Relaxed structures: P42/mnm IrO2(110) on P4/nmm InBi(001)

5 cells of IrO2(110) on 4 of InBi(001), with [1-11] along [110]; the film is strained by −2.5% and −2.6% in the plane and +1.2% along its normal. The learned potential PET-MAD placed the film on the substrate, for up to three pairs of terminations. DFT then relaxed up to 6 Å on each side of the interface, with the rest of the substrate held and the rest of the film rigid, and the same atoms of each slab alone.

The interface (24 Bi, 24 In, 40 Ir and 80 O atoms), relaxed in r2SCAN+rVV10:
168
Lattice="4.8673 4.8673 0 -9.7347 9.7347 0 0 0 40.32" pbc="T T F"
Bi 0.013 2.441 6.548
Bi -4.854 7.308 6.548
Bi 0.013 7.308 6.548
Bi -4.854 12.176 6.548
In 0.003 0.005 8.338
In -2.421 2.437 8.335
In -4.865 4.872 8.338
In 0.003 4.872 8.338
In -7.288 7.305 8.335
In -2.421 7.305 8.335
In -4.865 9.74 8.338
In -7.288 12.172 8.335
Bi -2.435 4.871 10.22
Bi 2.433 4.871 10.22
Bi -7.302 9.739 10.22
Bi -2.435 9.739 10.22
Bi 0 2.434 11.544
Bi -4.867 7.301 11.544
Bi 0 7.301 11.544
Bi -4.867 12.168 11.544
In 0 0 13.441
In -2.434 2.434 13.441
In 2.434 2.434 13.441
In -4.867 4.867 13.441
In 0 4.867 13.441
In -7.301 7.301 13.441
In -2.434 7.301 13.441
In -4.867 9.735 13.441
Bi -2.434 4.867 15.339
Bi 2.434 4.867 15.339
Bi -7.301 9.735 15.339
Bi -2.434 9.735 15.339
Bi -0.714 7.325 16.885
Bi -4.607 7.791 17.152
In -2.814 12.291 17.453
Bi -5.767 11.789 17.73
In 1.889 6.358 17.913
In -4.493 4.948 18.014
Bi -0.219 2.658 18.203
In -4.615 9.71 19.695
In -3.06 7.081 19.809
In -2.068 4.301 19.853
Bi 1.166 4.695 20.424
Bi -0.206 7.569 20.42
Bi -7.361 8.608 20.384
Bi -1.726 10.428 20.355
In -6.845 11.967 20.531
In 0.194 0.941 20.558
O -2.502 3.653 21.841
O 3.351 5.569 21.831
O -3.514 6.595 21.87
O -4.417 9.519 21.936
O -5.321 12.427 21.913
Ir 1.449 1.713 23.018
O -0.175 2.801 23.031
Ir -1.967 2.203 23.145
Ir 0.471 4.635 23.082
Ir -2.958 5.123 23.143
O -1.156 5.711 23.063
O -5.725 7.435 23.138
Ir -0.514 7.548 23.101
Ir -7.329 8.519 23.098
O -2.138 8.622 23.115
O 0.118 9.387 23.126
O -8.933 9.608 23.121
O -6.678 10.356 23.145
Ir -1.5 10.463 23.091
O 2.083 3.547 23.166
Ir 3.875 4.146 23.204
O 1.105 6.477 23.167
Ir -3.937 8.038 23.175
Ir -4.885 10.957 23.211
O -3.103 11.555 23.154
O -2.452 3.666 24.396
O 3.379 5.625 24.416
O -3.437 6.573 24.411
O -4.403 9.489 24.443
O -5.371 12.425 24.447
O 1.398 1.705 25.131
O 0.393 4.614 25.142
O -0.562 7.54 25.174
O -7.343 8.522 25.167
O -1.495 10.468 25.166
O -0.873 2.57 26.393
Ir 0.922 3.165 26.38
Ir -2.481 3.654 26.376
O 2.719 3.767 26.377
O -4.094 4.732 26.381
O -1.847 5.488 26.401
Ir 3.357 5.605 26.384
Ir -0.052 6.087 26.393
Ir -3.456 6.568 26.382
O 1.745 6.686 26.375
Ir -6.862 7.062 26.396
O -5.064 7.656 26.39
O -2.82 8.407 26.406
Ir -1.024 9.006 26.398
Ir -4.428 9.493 26.396
Ir -7.838 9.984 26.387
O -6.039 10.58 26.388
O -3.792 11.332 26.407
Ir -5.403 12.419 26.398
O -4.767 14.255 26.4
O 1.411 1.706 27.64
O 0.437 4.627 27.64
O -0.536 7.547 27.64
O -7.35 8.521 27.64
O -1.51 10.468 27.64
O -2.479 3.655 28.361
O 3.362 5.602 28.361
O -3.452 6.576 28.361
O -4.426 9.496 28.361
O -5.399 12.416 28.361
Ir 1.415 1.71 29.61
Ir -2 2.192 29.606
O 2.046 3.542 29.555
Ir 3.841 4.139 29.606
Ir 0.441 4.631 29.61
Ir -2.973 5.113 29.606
O 1.073 6.463 29.555
O -5.742 7.436 29.555
Ir -0.532 7.551 29.61
Ir -3.947 8.033 29.606
Ir -7.346 8.525 29.61
O 0.099 9.383 29.555
O -6.715 10.357 29.555
Ir -1.506 10.472 29.61
Ir -4.92 10.954 29.606
O -0.204 2.792 29.668
O -1.178 5.713 29.668
O -2.151 8.633 29.668
O -8.965 9.607 29.668
O -3.125 11.553 29.668
O -2.578 3.624 30.83
O 3.262 5.571 30.83
O -3.552 6.544 30.83
O -4.525 9.464 30.83
O -5.499 12.385 30.83
O 1.522 1.751 31.564
O 0.548 4.671 31.564
O -0.425 7.592 31.564
O -7.24 8.565 31.564
O -1.399 10.512 31.564
O -0.792 2.601 32.753
Ir 1.005 3.202 32.845
Ir -2.398 3.689 32.752
O -1.765 5.521 32.753
Ir 3.442 5.636 32.752
Ir 0.032 6.122 32.845
Ir -3.372 6.61 32.752
Ir -6.782 7.096 32.845
O -2.739 8.442 32.753
Ir -0.942 9.043 32.845
Ir -4.345 9.53 32.752
Ir -7.756 10.016 32.845
O -3.712 11.362 32.753
Ir -5.319 12.45 32.752
O -4.686 14.283 32.753
O 2.814 3.803 32.988
O -4 4.777 32.988
O 1.841 6.724 32.988
O -4.973 7.697 32.988
O -5.947 10.617 32.988
O 1.41 1.714 34.024
O 0.437 4.634 34.024
O -0.537 7.555 34.024
O -7.351 8.528 34.024
O -1.51 10.475 34.024

The strained slab of P42/mnm IrO2(110) alone (40 Ir and 80 O atoms), relaxed in r2SCAN+rVV10:
120
Lattice="4.8673 4.8673 0 -9.7347 9.7347 0 0 0 25.6" pbc="T T F"
O -2.516 3.542 6.747
O 3.325 5.489 6.747
O -3.49 6.463 6.746
O -4.463 9.383 6.746
O -5.436 12.303 6.746
Ir -2.001 2.091 7.944
O -0.2 2.69 7.885
Ir 3.84 4.038 7.944
Ir -2.975 5.012 7.944
O -1.173 5.61 7.885
Ir -3.948 7.932 7.944
O -2.147 8.531 7.885
O -8.961 9.504 7.885
Ir -4.921 10.852 7.944
O -3.12 11.451 7.885
Ir 1.409 1.606 8.034
O 2.039 3.44 7.992
Ir 0.436 4.527 8.034
O 1.066 6.361 7.993
O -5.748 7.334 7.992
Ir -0.538 7.447 8.034
Ir -7.352 8.421 8.034
O 0.093 9.281 7.993
O -6.722 10.255 7.992
Ir -1.511 10.367 8.034
O -2.5 3.547 9.212
O 3.341 5.493 9.212
O -3.474 6.467 9.212
O -4.447 9.387 9.212
O -5.421 12.307 9.212
O 1.204 1.534 9.954
O 0.231 4.455 9.954
O -0.743 7.375 9.954
O -7.557 8.349 9.954
O -1.716 10.296 9.954
O 2.635 3.634 11.132
O -4.179 4.607 11.132
O 1.661 6.553 11.132
O -5.153 7.527 11.132
O -6.126 10.448 11.132
O -0.965 2.436 11.226
Ir 0.836 3.035 11.193
Ir -2.567 3.523 11.173
O -1.94 5.356 11.226
Ir 3.273 5.471 11.173
Ir -0.139 5.956 11.193
Ir -3.541 6.444 11.173
O -2.913 8.277 11.225
Ir -1.112 8.876 11.193
Ir -4.514 9.364 11.173
Ir -7.926 9.85 11.193
O -3.886 11.197 11.225
Ir -2.085 11.796 11.193
Ir -5.488 12.284 11.173
O -4.86 14.118 11.225
O 1.336 1.58 12.44
O 0.362 4.501 12.44
O -0.611 7.421 12.44
O -7.425 8.395 12.44
O -1.585 10.341 12.44
O -2.554 3.529 13.161
O 3.287 5.476 13.161
O -3.527 6.449 13.161
O -4.501 9.37 13.161
O -5.474 12.29 13.161
Ir 1.34 1.584 14.41
O 1.971 3.416 14.355
Ir 3.766 4.013 14.406
Ir 0.366 4.505 14.41
Ir -3.049 4.987 14.406
O 0.998 6.337 14.355
Ir 2.792 6.934 14.406
O -5.816 7.31 14.355
Ir -0.607 7.425 14.41
Ir -4.022 7.907 14.406
Ir -7.421 8.399 14.41
O 0.024 9.257 14.355
O -6.79 10.23 14.355
Ir -1.581 10.345 14.41
Ir -4.995 10.827 14.406
O -0.279 2.666 14.468
O -1.253 5.587 14.468
O -2.226 8.507 14.468
O -9.04 9.48 14.468
O -3.2 11.427 14.468
O -2.654 3.498 15.631
O 3.187 5.444 15.631
O -3.627 6.418 15.631
O -4.6 9.338 15.631
O -5.574 12.259 15.631
O 1.447 1.625 16.364
O 0.473 4.545 16.364
O -0.5 7.465 16.364
O -7.315 8.439 16.364
O -1.474 10.386 16.364
O -0.867 2.475 17.553
Ir 0.93 3.076 17.645
Ir -2.473 3.563 17.552
O -1.84 5.395 17.553
Ir 3.367 5.51 17.552
Ir -0.043 5.996 17.645
Ir -3.447 6.484 17.552
Ir -6.857 6.97 17.645
O -2.814 8.316 17.553
Ir -1.017 8.917 17.645
Ir -4.42 9.404 17.552
Ir -7.831 9.89 17.645
O -3.787 11.236 17.553
Ir -5.394 12.324 17.552
O -4.761 14.156 17.553
O 2.739 3.677 17.788
O -4.075 4.651 17.788
O 1.766 6.597 17.788
O -5.048 7.571 17.788
O -6.022 10.491 17.788
O 1.335 1.588 18.824
O 0.362 4.508 18.824
O -0.612 7.428 18.824
O -7.426 8.402 18.824
O -1.585 10.349 18.824
